Relaxed structures from a DFT study of an O vacancy in amorphous In-Ga-Zn oxide (In:Ga:Zn = 1:1:2)

They can include metastable forms and reference structures, such as a clean host or a free molecule. Learned potentials proposed many of the starting structures, and made any amorphous part.

A periodic cell (Ga18In18O89Zn36, charge +2), relaxed in r2SCAN:
161
Lattice="12.8108 0 0 0 12.8108 0 0 0 12.8108" pbc="T T T"
Ga 1.486 0.122 0.147
O 10.754 0.194 0.233
O 12.179 3.326 0.15
Ga 9.064 12.182 0.273
O 6.746 5.131 0.352
Ga 3.198 3.163 0.545
O 2.071 4.656 0.568
Zn 7.301 7.006 0.61
O 3.75 8.965 0.588
O 2.547 1.497 0.704
O 8.705 10.391 0.729
Zn 1.83 8.449 0.786
In 4.33 11.199 0.872
Ga 10.693 3.783 1.148
O 5.139 0.337 1.203
Ga 6.833 0.856 1.196
O 4.401 5.998 1.476
Ga 11.466 9.902 1.488
O 7.263 2.652 1.647
Zn 11.324 6.602 1.719
O 0.639 12.663 1.796
O 8.336 0.044 2.033
Ga 2.638 5.686 2.039
O 10.686 8.324 2.005
O 10.327 2.27 2.103
In 5.875 4.417 2.124
Zn 4.892 8.257 2.081
O 0.468 9.49 2.055
Zn 7.476 9.829 2.081
In 11.527 0.501 2.201
O 4.251 3.111 2.158
O 1.57 7.171 2.195
O 6.968 7.909 2.232
Zn 3.619 0.964 2.322
O 10.43 5.096 2.408
O 5.628 10.265 2.373
O 10.975 11.283 2.587
O 3.309 11.77 2.655
In 1.414 11.121 2.987
In 8.652 2.027 3.238
O 7.095 5.31 3.522
Zn 9.283 11.654 3.455
O 2.448 4.768 3.604
Ga 0.577 8.132 3.592
Zn 9.121 5.157 3.85
Zn 10.016 8.543 3.767
Zn 4.978 11.385 3.75
Zn 3.558 3.265 4.046
O 4.724 7.797 3.974
O 8.607 9.891 3.983
O 11.772 0.936 4.236
O 2.883 1.417 4.178
O 5.855 0.277 4.322
O 12.79 6.461 4.313
In 6.795 7.351 4.314
O 1.958 9.129 4.433
O 8.848 0.447 4.623
O 9.446 6.914 4.728
O 11.869 8.872 4.666
In 0.895 1.262 4.848
O 8.509 3.417 4.848
O 0.486 3.435 4.948
Ga 1.192 5.17 4.925
O 0.784 11.627 4.912
Ga 3.341 8.088 5.102
Zn 6.77 4.233 5.278
Zn 4.229 0.6 5.408
O 4.881 3.668 5.439
Ga 7.231 0.18 5.517
O 4.082 11.389 5.51
Ga 12.093 10.504 5.562
Zn 10.587 0.359 5.688
O 2.713 6.429 5.657
O 10.409 11.206 5.665
In 11.309 6.713 5.792
O 6.964 8.849 5.925
Ga 8.616 10.078 5.884
Zn 4.436 5.537 5.98
O 6.311 6.068 6.016
In 2.261 10.664 6.288
O 7.437 11.396 6.438
Zn 5.448 10.243 6.475
In 12.151 3.216 6.648
O 3.695 9.041 6.704
O 7.089 1.409 6.845
Zn 8.701 2.561 6.789
O 10.693 4.896 6.814
O 0.658 1.376 6.913
O 0.52 5.334 6.893
O 10.503 1.806 6.996
O 0.303 10.213 7.098
O 4.014 1.214 7.206
Zn 6.825 7.45 7.295
Zn 4.338 3.128 7.41
Zn 2.133 6.153 7.544
O 9.158 9.678 7.67
O 3.726 4.938 7.781
O 11.306 7.39 7.787
O 7.951 3.905 7.991
Zn 9.176 5.327 7.982
Zn 2.178 1.022 8.057
O 5.489 11.146 8.249
O 2.224 11.751 8.294
In 5.798 0.669 8.369
O 8.408 7.048 8.498
In 12.019 5.505 8.636
Ga 9.887 8.25 8.596
Zn 3.768 8.509 8.62
Ga 0.405 11.239 8.631
O 5.509 7.596 8.742
In 7.596 10.808 8.675
Zn 11.464 1.399 8.75
O 12.299 3.316 8.792
O 2.069 7.541 8.823
O 5.457 2.723 9.051
O 11.874 12.381 9.074
Zn 4.672 5.814 9.167
Zn 3.898 11.436 9.42
O 2.483 2.276 9.511
Ga 6.93 3.708 9.508
O 7.413 12.686 9.551
Zn 1.201 3.542 9.659
O 10.26 5.207 9.815
O 4.66 0.255 10.23
O 6.299 5.319 10.222
In 7.092 7.376 10.244
O 7.746 9.381 10.166
O 0.688 5.364 10.348
O 3.672 9.615 10.304
O 0.314 10.366 10.281
O 10.566 8.266 10.373
O 10.466 1.684 10.476
Zn 4.128 2.179 10.518
Ga 1.899 6.842 10.508
Zn 8.718 0.807 10.624
Zn 9.85 3.484 10.593
O 7.932 2.863 10.814
O 3.554 6.173 10.761
Zn 12.306 8.731 11.176
Zn 1.989 10.142 11.22
O 9.523 11.612 11.167
In 11.628 11.817 11.171
Zn 6.187 12.292 11.216
O 0.298 0.447 11.624
In 10.213 6.272 11.606
O 1.309 8.172 11.7
In 9.216 9.528 11.679
Ga 4.769 9.092 11.763
O 5.798 7.586 11.945
Zn 11.709 1.729 12.045
O 4.399 3.429 12
O 8.549 7.414 12.008
In 4.905 5.527 12.14
O 5.619 10.685 12.102
O 7.582 0.38 12.341
Zn 0.38 4.903 12.435
O 9.623 4.325 12.493
O 11.412 9.965 12.457
Zn 7.784 3.585 12.628
O 2.453 11.396 12.6
O 11.942 6.396 12.713

A periodic cell (Ga18In18O89Zn36, charge +2), relaxed in HSE06:
161
Lattice="12.8108 0 0 0 12.8108 0 0 0 12.8108" pbc="T T T"
Ga 1.485 0.128 0.127
O 10.737 0.207 0.239
O 12.142 3.323 0.154
O 6.739 5.158 0.331
Ga 9.06 12.191 0.355
Ga 3.171 3.191 0.537
O 2.023 4.655 0.579
Zn 7.257 7.04 0.607
O 3.751 9.006 0.59
O 2.522 1.523 0.668
O 8.698 10.392 0.72
Zn 1.832 8.469 0.792
In 4.342 11.242 0.835
O 5.125 0.368 1.145
Ga 6.82 0.879 1.143
Ga 10.662 3.77 1.16
O 4.386 5.924 1.429
Ga 11.489 9.901 1.49
O 7.24 2.669 1.61
Zn 11.301 6.593 1.707
O 0.643 12.671 1.772
O 8.266 0.087 2.023
Ga 2.633 5.703 2.015
O 10.734 8.329 2.043
O 0.5 9.528 2.05
O 10.306 2.263 2.119
O 4.234 3.102 2.14
In 5.867 4.387 2.067
Zn 4.906 8.428 2.106
In 11.541 0.527 2.182
O 1.563 7.184 2.188
O 6.946 7.939 2.248
Zn 7.538 9.867 2.152
Zn 3.605 0.991 2.275
O 10.417 5.089 2.406
O 5.667 10.335 2.364
O 10.991 11.315 2.533
O 3.32 11.789 2.61
In 1.431 11.161 2.971
In 8.619 1.927 3.208
O 7.063 5.267 3.494
O 2.47 4.803 3.59
Ga 0.586 8.164 3.59
Zn 4.987 11.474 3.717
Zn 10.094 8.446 3.827
Zn 9.126 5.111 3.878
O 4.64 7.784 3.922
Zn 9.651 11.525 3.869
Zn 3.544 3.273 4.017
O 8.69 9.815 4.06
O 11.852 1 4.188
O 2.896 1.422 4.161
O 5.893 0.318 4.335
O -0.001 6.493 4.329
In 6.643 7.234 4.252
O 1.966 9.145 4.432
O 11.928 8.929 4.648
O 8.905 0.414 4.654
O 8.462 3.353 4.801
O 9.553 6.831 4.78
In 0.938 1.306 4.85
Ga 1.22 5.213 4.898
O 0.869 11.659 4.903
O 0.557 3.481 5.013
Ga 3.314 8.092 5.108
Zn 6.721 4.154 5.236
Zn 4.267 0.654 5.404
Ga 7.28 0.123 5.506
O 4.837 3.607 5.455
O 4.079 11.427 5.484
Ga 12.2 10.53 5.56
Zn 10.715 0.48 5.71
O 2.703 6.429 5.67
O 10.615 11.363 5.654
In 11.373 6.634 5.857
O 6.818 8.689 5.872
Ga 8.327 9.806 5.876
Zn 4.379 5.458 5.998
O 6.25 5.986 5.978
In 2.294 10.706 6.286
O 7.327 11.281 6.359
Zn 5.371 10.295 6.497
In 12.2 3.25 6.686
O 3.683 9.06 6.696
Zn 8.702 2.552 6.773
O 7.159 1.309 6.87
O 0.681 1.398 6.9
O 10.7 4.856 6.858
O 0.456 5.419 6.918
O 10.541 1.874 7.019
O 0.374 10.223 7.103
O 4.038 1.192 7.221
Zn 6.764 7.314 7.287
Zn 4.276 3.108 7.476
Zn 2.097 6.178 7.551
O 9.085 9.621 7.585
O 3.672 4.928 7.806
O 11.263 7.367 7.819
O 7.939 3.895 7.976
Zn 9.178 5.304 7.998
Zn 2.189 1.015 8.061
O 5.495 11.139 8.276
O 2.236 11.765 8.313
In 5.822 0.677 8.377
O 8.369 7.021 8.491
Ga 9.833 8.234 8.594
Zn 3.762 8.524 8.623
Ga 0.42 11.243 8.637
In 12 5.501 8.688
O 5.485 7.581 8.738
In 7.59 10.799 8.653
Zn 11.472 1.411 8.764
O 12.344 3.332 8.812
O 2.076 7.549 8.842
O 5.472 2.716 9.049
O 11.899 12.39 9.078
Zn 4.634 5.811 9.186
Zn 3.907 11.456 9.444
O 2.527 2.31 9.475
Ga 6.931 3.717 9.499
O 7.44 12.658 9.525
Zn 1.243 3.572 9.663
O 10.246 5.205 9.84
O 7.787 9.364 10.116
O 4.694 0.266 10.229
O 6.287 5.327 10.204
In 7.07 7.384 10.235
O 3.663 9.627 10.307
O 0.301 10.365 10.278
O 0.69 5.381 10.356
O 10.531 8.281 10.364
O 10.463 1.693 10.469
Zn 4.147 2.176 10.528
Ga 1.892 6.856 10.522
Zn 8.758 0.741 10.633
Zn 9.818 3.479 10.617
O 7.914 2.877 10.809
O 3.534 6.171 10.781
Zn 12.28 8.735 11.172
Zn 1.973 10.14 11.218
O 9.546 11.605 11.168
In 11.627 11.809 11.169
Zn 6.218 12.287 11.201
O 0.278 0.437 11.623
In 10.162 6.275 11.615
O 1.295 8.181 11.707
In 9.206 9.549 11.674
Ga 4.754 9.106 11.761
O 5.779 7.602 11.919
Zn 11.695 1.722 12.043
O 4.375 3.448 11.998
O 8.524 7.436 12.005
In 4.901 5.532 12.132
O 5.613 10.689 12.08
O 7.601 0.365 12.316
Zn 0.334 4.905 12.445
O 9.607 4.332 12.504
O 11.414 9.967 12.464
Zn 7.77 3.601 12.617
O 2.47 11.424 12.562
O 11.894 6.4 12.694

A periodic cell (Ga18In18O89Zn36, charge +2), relaxed in r2SCAN:
161
Lattice="12.8108 0 0 0 12.8108 0 0 0 12.8108" pbc="T T T"
Ga 1.472 0.138 0.106
O 10.722 0.168 0.202
O 11.969 6.238 0.201
O 6.752 5.129 0.262
Ga 9.045 12.151 0.266
O 12.178 3.136 0.39
O 3.732 8.992 0.502
Ga 3.224 3.182 0.563
Zn 7.292 7.007 0.58
O 2.527 1.529 0.667
O 2.129 4.675 0.675
Zn 1.804 8.444 0.695
O 8.682 10.363 0.668
In 4.31 11.226 0.783
O 5.109 0.39 1.074
Ga 6.817 0.844 1.194
Ga 10.652 3.656 1.277
O 4.477 6.043 1.43
Ga 11.43 9.806 1.453
O 7.267 2.634 1.655
O 0.631 12.606 1.736
O 10.653 8.232 1.981
Zn 4.877 8.338 2.027
O 0.451 9.487 2.02
O 8.277 12.802 2.029
O 4.292 3.157 2.14
In 5.915 4.439 2.053
Ga 2.754 5.757 2.06
Zn 11.471 6.485 2.084
Zn 7.49 9.813 2.06
In 11.518 0.415 2.189
O 10.277 2.138 2.198
O 1.812 7.302 2.222
O 6.95 7.907 2.196
Zn 3.606 0.971 2.279
O 5.65 10.324 2.276
O 10.299 5.003 2.438
O 10.892 11.217 2.485
O 3.322 11.783 2.554
In 1.425 11.124 3.012
In 8.595 1.948 3.299
Zn 9.25 11.596 3.402
O 7.049 5.303 3.524
Ga 0.623 8.166 3.514
O 2.466 4.821 3.62
Zn 5.008 11.468 3.647
Zn 9.972 8.473 3.743
O 12.629 6.387 3.796
Zn 9.048 5.119 3.869
O 4.728 7.936 3.927
Zn 3.624 3.328 4.03
O 8.58 9.851 3.96
O 2.936 1.525 4.095
O 5.907 0.413 4.2
O 11.785 0.681 4.231
In 6.74 7.35 4.272
O 1.934 9.219 4.403
Ga 0.874 4.965 4.484
O 0.123 3.291 4.596
O 8.879 0.339 4.653
In 0.909 1.235 4.741
O 9.499 6.822 4.733
O 11.902 8.691 4.666
O 8.465 3.382 4.883
O 1.286 11.973 4.861
Ga 3.364 8.232 5.084
Zn 4.239 0.667 5.309
Zn 6.736 4.227 5.279
O 4.211 11.468 5.436
Ga 7.204 0.199 5.472
O 4.852 3.735 5.483
Zn 10.652 0.17 5.687
O 2.837 6.628 5.712
In 11.399 6.663 5.727
O 10.328 10.981 5.825
O 6.968 8.82 5.874
Ga 8.522 10.107 5.886
Zn 4.421 5.622 6.01
O 6.328 6.064 6.012
Ga 11.671 9.765 6.187
In 2.299 10.814 6.221
O 0.426 5.371 6.274
Zn 5.513 10.318 6.336
O 7.262 11.406 6.37
In 12.231 3.264 6.59
O 3.657 9.191 6.694
O 7.129 1.436 6.808
O 0.82 1.619 6.794
Zn 8.758 2.541 6.787
O 10.582 1.81 6.922
O 4.082 1.247 7.15
O 0.359 10.318 7.079
O 10.872 5.157 7.184
Zn 6.95 7.427 7.244
O 11.119 8.214 7.184
Zn 1.937 6.119 7.323
Zn 4.248 3.196 7.395
O 8.89 9.756 7.739
O 3.576 4.983 7.786
Zn 2.224 1.07 7.966
O 8.09 3.861 8.09
Zn 9.237 5.334 8.166
In 5.832 0.831 8.347
O 5.383 10.805 8.332
O 2.246 11.839 8.274
O 8.481 7.072 8.495
Ga 9.848 8.39 8.511
Zn 4.363 9.007 8.504
Ga 0.445 11.327 8.617
Zn 11.433 1.442 8.717
O 5.616 7.585 8.689
O 12.416 3.302 8.751
In 7.453 10.776 8.799
O 0.941 6.756 8.866
O 5.433 2.823 9.015
In 12.142 5.397 8.952
O 11.881 12.431 9.037
Zn 4.606 5.922 9.075
O 2.524 2.171 9.518
Ga 6.927 3.75 9.515
Zn 3.842 11.541 9.463
O 7.362 12.715 9.505
Zn 1.212 3.337 9.885
O 10.33 5.249 10.021
O 4.705 0.313 10.172
O 6.245 5.357 10.162
In 7.158 7.336 10.247
O 10.585 8.344 10.22
O 3.633 9.595 10.247
O 0.329 10.416 10.244
O 7.681 9.358 10.281
O 10.453 1.705 10.446
Zn 4.149 2.219 10.522
Zn 8.737 0.749 10.601
Zn 9.786 3.48 10.63
Ga 1.709 6.583 10.575
O 3.494 6.334 10.659
O 7.881 2.86 10.823
O 0.705 4.971 10.787
Zn 12.295 8.763 11.015
O 9.512 11.612 11.105
In 11.618 11.827 11.148
Zn 1.981 10.102 11.189
Zn 6.174 12.356 11.23
O 0.272 0.481 11.589
O 1.229 8.093 11.623
In 9.264 9.497 11.648
Ga 4.76 9.088 11.697
In 10.258 6.156 11.926
O 5.801 7.586 11.905
O 4.356 3.501 11.963
O 8.609 7.363 12.003
O 5.57 10.711 11.997
Zn 11.65 1.716 12.062
In 4.871 5.583 12.058
O 7.596 0.387 12.326
O 11.396 9.918 12.405
O 2.466 11.45 12.467
O 9.635 4.176 12.569
Zn 7.768 3.525 12.654
Zn 0.358 4.722 12.732

A periodic cell (Ga18In18O89Zn36, charge +2), relaxed in r2SCAN:
161
Lattice="12.8108 0 0 0 12.8108 0 0 0 12.8108" pbc="T T T"
Ga 1.48 0.141 0.115
O 10.727 0.209 0.183
O 11.941 6.231 0.198
Ga 9.049 12.178 0.23
O 6.773 5.117 0.305
O 12.18 3.149 0.369
Ga 3.219 3.169 0.59
Zn 7.349 6.982 0.618
O 3.778 8.982 0.562
O 2.541 1.508 0.708
O 2.124 4.661 0.661
O 8.707 10.385 0.696
Zn 1.854 8.458 0.771
In 4.321 11.203 0.848
Ga 6.805 0.846 1.131
O 5.108 0.346 1.174
Ga 10.653 3.732 1.237
O 4.469 6.003 1.456
Ga 11.456 9.863 1.48
O 7.238 2.631 1.598
O 0.62 12.632 1.743
O 8.277 0.013 1.989
O 10.715 8.271 2.005
Zn 7.471 9.832 2.047
O 10.247 2.196 2.145
In 5.902 4.404 2.082
Ga 2.726 5.724 2.068
Zn 11.445 6.488 2.076
Zn 4.916 8.268 2.074
O 0.469 9.496 2.058
In 11.525 0.508 2.16
O 4.263 3.101 2.201
O 6.985 7.914 2.215
Zn 3.591 0.96 2.335
O 1.816 7.289 2.272
O 5.632 10.296 2.348
O 10.313 5.005 2.51
O 10.96 11.279 2.543
O 3.298 11.773 2.65
In 1.389 11.155 3
In 8.555 1.979 3.228
Zn 9.258 11.65 3.378
O 7.06 5.274 3.534
Ga 0.61 8.17 3.546
O 2.426 4.776 3.6
Zn 9.965 8.546 3.715
Zn 4.981 11.418 3.725
O 12.645 6.437 3.913
O 4.781 7.843 3.973
O 8.596 9.921 3.98
Zn 3.504 3.256 4.072
Zn 9.133 5.068 4.054
O 11.787 0.887 4.207
O 2.84 1.399 4.22
O 5.851 0.307 4.337
In 6.861 7.316 4.301
O 1.963 9.167 4.444
O 8.831 0.393 4.602
O 9.331 6.97 4.693
O 11.887 8.819 4.708
Ga 1.056 5.184 4.765
In 0.847 1.264 4.943
O 8.358 3.327 4.851
O 0.465 3.408 4.942
O 0.773 11.616 4.947
Ga 3.37 8.116 5.063
Zn 6.641 4.2 5.237
Zn 4.225 0.614 5.424
Ga 7.231 0.187 5.53
O 4.764 3.675 5.514
O 4.118 11.379 5.519
Zn 10.577 0.353 5.633
O 2.692 6.487 5.608
Ga 12.092 10.463 5.601
In 11.305 6.713 5.694
O 10.416 11.186 5.704
O 6.998 8.827 5.917
Ga 8.634 10.096 5.882
Zn 4.38 5.572 6.005
O 6.273 6.038 6.018
Zn 5.541 10.244 6.345
In 2.274 10.638 6.275
O 10.424 4.841 6.357
O 7.381 11.386 6.446
O 0.295 5.615 6.508
In 12.014 3.408 6.576
O 3.64 9.005 6.721
O 7.131 1.439 6.842
Zn 8.717 2.648 6.762
O 10.51 1.832 6.934
O 0.559 1.375 7.018
O 0.326 10.163 7.121
O 4.03 1.228 7.23
Zn 6.922 7.384 7.26
Zn 1.983 6.285 7.407
Zn 4.154 3.192 7.49
O 11.116 7.264 7.72
O 9.139 9.678 7.673
O 3.565 5.039 7.802
Zn 9.371 5.375 7.931
Zn 2.158 1.01 8.043
O 8.154 3.915 8.128
O 5.436 10.721 8.318
O 2.238 11.758 8.283
In 5.848 0.859 8.382
O 8.419 7.003 8.517
Zn 4.373 8.963 8.543
Zn 11.503 1.306 8.562
O 12.395 3.662 8.625
Ga 9.848 8.25 8.616
Ga 0.426 11.214 8.631
O 5.621 7.552 8.727
In 7.571 10.751 8.687
In 12.221 5.782 8.829
O 5.453 2.846 9.04
O 1.145 7.021 8.952
Zn 4.622 5.898 9.129
O 11.872 12.327 9.056
O 2.531 2.333 9.418
Zn 3.887 11.507 9.416
Ga 6.974 3.771 9.516
O 7.383 12.666 9.488
Zn 1.186 3.526 9.693
O 10.386 5.292 9.872
O 4.696 0.304 10.162
O 6.252 5.332 10.221
O 7.808 9.332 10.173
O 10.53 1.721 10.328
In 7.167 7.32 10.27
O 10.612 8.283 10.35
O 3.67 9.599 10.286
O 0.357 10.386 10.295
Zn 4.12 2.241 10.514
Zn 9.869 3.521 10.463
Zn 8.759 0.798 10.555
O 3.561 6.352 10.732
Ga 1.791 6.664 10.654
O 7.961 2.85 10.792
O 0.727 5.103 10.754
Zn 12.332 8.767 11.116
O 9.519 11.623 11.122
Zn 2.018 10.109 11.229
In 11.634 11.833 11.167
Zn 6.2 12.283 11.173
O 0.296 0.484 11.589
O 1.28 8.139 11.727
Ga 4.785 9.077 11.742
In 9.272 9.502 11.676
In 10.308 6.204 11.776
O 5.844 7.594 11.941
Zn 11.664 1.757 11.992
O 4.37 3.466 12
O 8.62 7.368 12.02
In 4.912 5.56 12.101
O 5.605 10.699 12.055
O 7.578 0.384 12.282
O 11.416 9.969 12.444
O 9.68 4.232 12.495
Zn 7.828 3.566 12.609
O 2.472 11.429 12.551
Zn 0.36 4.735 12.672

A periodic cell (Ga18In18O89Zn36, charge +2), relaxed in HSE06:
161
Lattice="12.8108 0 0 0 12.8108 0 0 0 12.8108" pbc="T T T"
Ga 1.482 0.134 0.122
O 10.719 0.201 0.188
O 11.914 6.236 0.186
Ga 9.053 12.16 0.241
O 12.158 3.151 0.34
O 6.756 5.12 0.31
Ga 3.204 3.177 0.597
Zn 7.322 6.995 0.604
O 3.777 8.998 0.563
O 2.544 1.508 0.692
O 2.08 4.633 0.719
O 8.696 10.374 0.672
Zn 1.859 8.443 0.772
In 4.319 11.227 0.838
Ga 6.816 0.835 1.15
O 5.117 0.35 1.193
Ga 10.646 3.708 1.226
O 4.444 5.952 1.444
Ga 11.46 9.846 1.48
O 7.239 2.621 1.62
O 0.627 12.635 1.753
O 8.283 0.003 1.997
O 10.702 8.276 2.01
In 11.524 0.485 2.147
In 5.887 4.402 2.069
Ga 2.715 5.715 2.087
Zn 11.428 6.491 2.067
Zn 4.923 8.372 2.09
O 0.473 9.495 2.064
Zn 7.489 9.831 2.059
O 10.259 2.18 2.151
O 4.253 3.111 2.206
O 6.975 7.923 2.216
Zn 3.578 0.97 2.327
O 1.815 7.283 2.276
O 5.65 10.342 2.332
O 10.289 4.997 2.462
O 10.95 11.273 2.513
O 3.286 11.776 2.632
In 1.391 11.147 2.997
In 8.574 1.975 3.231
Zn 9.277 11.643 3.399
O 7.034 5.293 3.51
O 2.406 4.791 3.642
Ga 0.62 8.166 3.556
Zn 10.009 8.536 3.749
Zn 4.98 11.469 3.704
O 12.603 6.436 3.861
Zn 9.087 5.098 3.966
O 4.787 7.923 3.969
O 8.619 9.908 3.985
Zn 3.514 3.275 4.077
O 11.792 0.819 4.185
O 2.832 1.422 4.213
In 6.81 7.331 4.291
O 5.86 0.332 4.353
O 1.969 9.171 4.444
O 8.83 0.398 4.604
Ga 0.922 5.099 4.658
O 9.404 6.931 4.702
O 11.915 8.811 4.711
O 8.37 3.344 4.827
O 0.293 3.369 4.833
In 0.836 1.275 4.883
O 0.782 11.601 4.935
Ga 3.391 8.161 5.085
Zn 6.652 4.213 5.213
Zn 4.219 0.632 5.426
Ga 7.238 0.195 5.539
O 4.787 3.681 5.506
O 4.107 11.409 5.498
Zn 10.584 0.333 5.62
Ga 12.108 10.449 5.597
O 2.808 6.548 5.654
In 11.305 6.644 5.715
O 10.429 11.165 5.707
O 7.008 8.822 5.902
Ga 8.62 10.087 5.881
Zn 4.413 5.576 6.037
O 6.309 6.047 5.999
In 2.278 10.668 6.269
O 0.337 5.593 6.399
Zn 5.525 10.272 6.35
O 7.377 11.384 6.435
O 10.483 4.799 6.477
In 12.059 3.352 6.62
O 3.67 9.085 6.722
Zn 8.733 2.675 6.752
O 7.159 1.432 6.86
O 0.626 1.452 6.936
O 10.514 1.799 6.944
O 0.344 10.184 7.118
O 4.058 1.233 7.24
Zn 6.945 7.387 7.253
Zn 1.976 6.241 7.357
Zn 4.199 3.192 7.472
O 11.143 7.266 7.723
O 9.123 9.672 7.673
O 3.58 5.012 7.818
Zn 2.163 1.038 8.035
Zn 9.378 5.361 7.985
O 8.172 3.893 8.171
O 5.453 10.726 8.323
O 2.232 11.78 8.278
In 5.87 0.875 8.393
O 8.433 7.01 8.526
Zn 4.394 8.971 8.547
Zn 11.324 1.22 8.602
O 12.457 3.73 8.619
Ga 9.864 8.251 8.604
Ga 0.438 11.209 8.637
O 5.628 7.545 8.712
In 7.571 10.747 8.686
In 12.209 5.789 8.854
O 1.15 6.97 8.929
O 5.461 2.845 9.05
Zn 4.619 5.899 9.139
O 11.872 12.303 9.073
Zn 3.893 11.523 9.397
O 2.506 2.295 9.469
Ga 6.968 3.774 9.535
O 7.391 12.655 9.483
Zn 1.212 3.546 9.713
O 10.397 5.294 9.91
O 4.719 0.305 10.154
O 6.259 5.342 10.226
O 7.786 9.343 10.179
O 10.494 1.724 10.346
In 7.159 7.332 10.261
O 10.604 8.316 10.337
O 3.681 9.609 10.286
O 0.366 10.383 10.294
Zn 4.115 2.236 10.517
Zn 9.83 3.525 10.493
Zn 8.733 0.79 10.591
Ga 1.795 6.665 10.64
O 3.562 6.356 10.74
O 7.931 2.846 10.816
O 0.749 5.113 10.78
Zn 12.33 8.768 11.117
O 9.533 11.614 11.13
Zn 2.026 10.104 11.228
In 11.637 11.802 11.181
Zn 6.204 12.277 11.174
O 0.279 0.448 11.61
O 1.285 8.136 11.718
Ga 4.784 9.088 11.748
In 9.264 9.503 11.659
In 10.276 6.189 11.803
O 5.836 7.599 11.928
Zn 11.664 1.729 11.994
O 4.342 3.484 12.004
O 8.612 7.369 12.008
In 4.905 5.562 12.103
O 5.592 10.707 12.061
O 7.58 0.367 12.3
O 11.421 9.964 12.447
O 9.659 4.22 12.498
O 2.478 11.434 12.546
Zn 7.809 3.564 12.63
Zn 0.344 4.744 12.675

A periodic cell (Ga18In18O89Zn36, charge +2), relaxed in r2SCAN:
161
Lattice="12.8108 0 0 0 12.8108 0 0 0 12.8108" pbc="T T T"
Ga 1.473 0.14 0.112
O 10.709 0.17 0.221
O 11.978 6.229 0.21
O 6.768 5.155 0.275
O 12.173 3.122 0.423
Ga 9.035 12.163 0.37
O 3.745 9.001 0.528
Ga 3.23 3.186 0.573
Zn 7.29 7.037 0.611
O 2.523 1.537 0.661
O 2.126 4.669 0.699
Zn 1.821 8.445 0.713
O 8.698 10.365 0.696
In 4.321 11.239 0.787
O 5.091 0.41 1.054
Ga 6.801 0.862 1.17
Ga 10.642 3.645 1.304
O 4.485 6.02 1.437
Ga 11.444 9.78 1.457
O 7.256 2.651 1.638
O 0.645 12.631 1.754
O 10.667 8.208 1.991
O 0.467 9.481 2.027
O 8.225 0.021 2.051
In 5.923 4.427 2.054
Ga 2.766 5.755 2.075
Zn 11.501 6.462 2.096
Zn 4.913 8.407 2.056
In 11.53 0.438 2.192
O 10.278 2.139 2.247
O 4.292 3.146 2.152
O 1.812 7.292 2.233
O 6.969 7.94 2.23
Zn 7.549 9.875 2.154
Zn 3.595 0.975 2.279
O 5.681 10.358 2.293
O 10.3 5.005 2.451
O 10.948 11.218 2.466
O 3.329 11.784 2.559
In 1.429 11.126 3.011
In 8.564 1.857 3.29
O 7.05 5.289 3.535
Ga 0.632 8.16 3.525
O 2.481 4.824 3.641
Zn 9.958 8.368 3.744
Zn 5.018 11.496 3.657
O 12.64 6.375 3.812
Zn 9.639 11.472 3.789
Zn 9.05 5.061 3.886
O 4.72 7.938 3.934
Zn 3.627 3.318 4.038
O 8.625 9.798 4.004
O 2.937 1.516 4.106
O 5.927 0.427 4.23
O 11.784 0.638 4.253
In 6.718 7.317 4.279
O 1.935 9.215 4.418
Ga 0.883 4.952 4.491
O 0.127 3.279 4.613
O 8.921 0.308 4.706
O 11.904 8.68 4.666
In 0.91 1.225 4.754
O 9.515 6.756 4.769
O 8.441 3.329 4.87
O 1.284 11.964 4.864
Ga 3.363 8.228 5.1
Zn 4.253 0.68 5.325
Zn 6.725 4.196 5.279
O 4.207 11.477 5.443
Ga 7.23 0.168 5.489
O 4.842 3.714 5.504
O 2.841 6.628 5.741
Zn 10.68 0.272 5.776
In 11.416 6.648 5.752
O 10.339 10.997 5.774
O 6.947 8.777 5.896
Ga 8.471 10.029 5.912
Zn 4.41 5.599 6.027
O 6.316 6.033 6.02
Ga 11.675 9.762 6.177
In 2.299 10.815 6.227
O 0.44 5.359 6.284
Zn 5.487 10.317 6.356
O 7.249 11.367 6.373
In 12.262 3.28 6.624
O 3.661 9.194 6.707
O 7.155 1.4 6.834
O 0.819 1.607 6.811
Zn 8.746 2.551 6.791
O 10.59 1.857 6.973
O 0.352 10.321 7.081
O 4.084 1.24 7.169
O 10.897 5.161 7.23
O 11.113 8.223 7.179
Zn 1.935 6.119 7.349
Zn 6.939 7.377 7.263
Zn 4.237 3.189 7.424
O 8.915 9.765 7.743
O 3.567 4.976 7.811
Zn 2.227 1.062 7.984
O 8.079 3.878 8.084
Zn 9.25 5.33 8.192
O 2.248 11.832 8.285
In 5.839 0.83 8.363
O 5.385 10.792 8.352
O 8.486 7.07 8.504
Ga 9.855 8.385 8.523
Zn 4.364 8.998 8.521
Ga 0.445 11.325 8.624
O 5.615 7.577 8.706
Zn 11.468 1.463 8.761
O 12.449 3.302 8.785
In 7.459 10.772 8.807
O 0.942 6.753 8.894
O 5.437 2.822 9.03
In 12.146 5.391 9.009
O 11.887 12.439 9.036
Zn 4.605 5.915 9.096
O 2.542 2.168 9.53
Ga 6.931 3.754 9.523
Zn 3.846 11.535 9.478
O 7.371 12.708 9.512
Zn 1.248 3.346 9.918
O 10.327 5.243 10.054
O 4.713 0.306 10.184
O 6.249 5.36 10.174
O 10.589 8.337 10.229
O 0.327 10.411 10.249
In 7.166 7.337 10.265
O 7.696 9.354 10.283
O 3.628 9.589 10.262
O 10.455 1.703 10.467
Zn 4.165 2.209 10.544
Zn 8.768 0.697 10.626
Ga 1.717 6.587 10.603
Zn 9.779 3.472 10.658
O 3.501 6.337 10.681
O 7.879 2.871 10.832
O 0.721 4.968 10.817
Zn 12.298 8.754 11.023
O 9.53 11.598 11.095
Zn 1.976 10.104 11.2
In 11.617 11.818 11.156
Zn 6.189 12.345 11.232
O 0.261 0.474 11.603
O 1.235 8.097 11.643
Ga 4.759 9.087 11.712
In 9.265 9.512 11.667
O 5.807 7.593 11.918
O 4.365 3.503 11.974
In 10.249 6.155 11.963
O 8.611 7.375 12.026
O 5.572 10.709 12.001
Zn 11.645 1.714 12.081
In 4.885 5.587 12.076
O 7.608 0.37 12.324
O 11.406 9.905 12.415
O 2.464 11.448 12.479
O 9.637 4.171 12.592
Zn 7.762 3.538 12.658
Zn 0.357 4.704 12.759
